Orthorhombic Ba2Ru2AsP from first principles

Ba2Ru2AsP was modelled from BaRuP (P4/nmm; itself a constructed crystal) by replacing 50% of the P by As in an ordered pattern.

Method
We optimised the atoms and lattice with plane-wave r2SCAN, keeping the symmetry. For comparison we relaxed it with the hybrid HSE06 and PBEsol.

Computing times, on virtual CPUs of a shared AMD EPYC server
Method | k-points | One run
r2SCAN | 6×6×6 | 2.9 min on 1 CPU
PBEsol | 6×6×6 | 2.4 min on 1 CPU
r2SCAN+SOC | 6×6×6 | 99 s on 6 CPUs
HSE06 | 6×6×6 | 90 s on 16 CPUs
HISS | 6×6×6 | 1.9 min on 16 CPUs
One run is the wall time to compute the 12-atom cell from scratch, at fixed geometry with those k-points, plus any analysis of its bands, orbitals and charges, which differs between methods.

The formation energy's elemental references include orthorhombic P. HSE06 tends to make a metal's bands too wide and its moments too large, so a GGA is often nearer to measurement. The density of states is a broadened average over interpolated bands, and can be 20% or more from the value at the Fermi level itself.

Structure
The crystal is orthorhombic (Imma). Its primitive cell in POSCAR format:
Ba2Ru2AsP
1.0
-4.1332 4.1332 0
-4.1251 -4.1251 0
4.1292 -0.004 9.9753
As P Ru Ba
2 2 4 4
Direct
0.1866 0.1866 0.8733
0.3134 0.8134 0.1267
0.6939 0.6939 0.8879
0.8061 0.3061 0.1121
0.9936 0 0
0.5064 0.5 0
0.9936 0.5 0
0.5064 0 0
0.8927 0.8927 0.2855
0.3918 0.3918 0.2836
0.6073 0.1073 0.7145
0.1082 0.6082 0.7164

Properties
Formation energy (eV/atom): r2SCAN gives −0.882, HSE06 gives −0.923, PBEsol gives −0.792
Volume per atom (Å³): r2SCAN gives 28.35, HSE06 gives 28.02, PBEsol gives 26.97
Bulk modulus (GPa): r2SCAN gives 35, PBEsol gives 34
Density of states within 0.4 eV of E_F (states/eV per atom): r2SCAN gives 0.58, HSE06 gives 0.46, PBEsol gives 0.67
Shear modulus (GPa): r2SCAN gives 19, PBEsol gives 21
Debye temperature from elasticity (K): r2SCAN gives 200, PBEsol gives 205

It has no band gap in r2SCAN, and the states at the Fermi level are mainly Ru d, Ba s and Ba d. It has none in HSE06 or HISS either.

Stability
At 0 K, PBEsol finds no imaginary vibration at the zone centre, though the machine-learned potential PET-OMat-S finds almost no stiffness against one strain.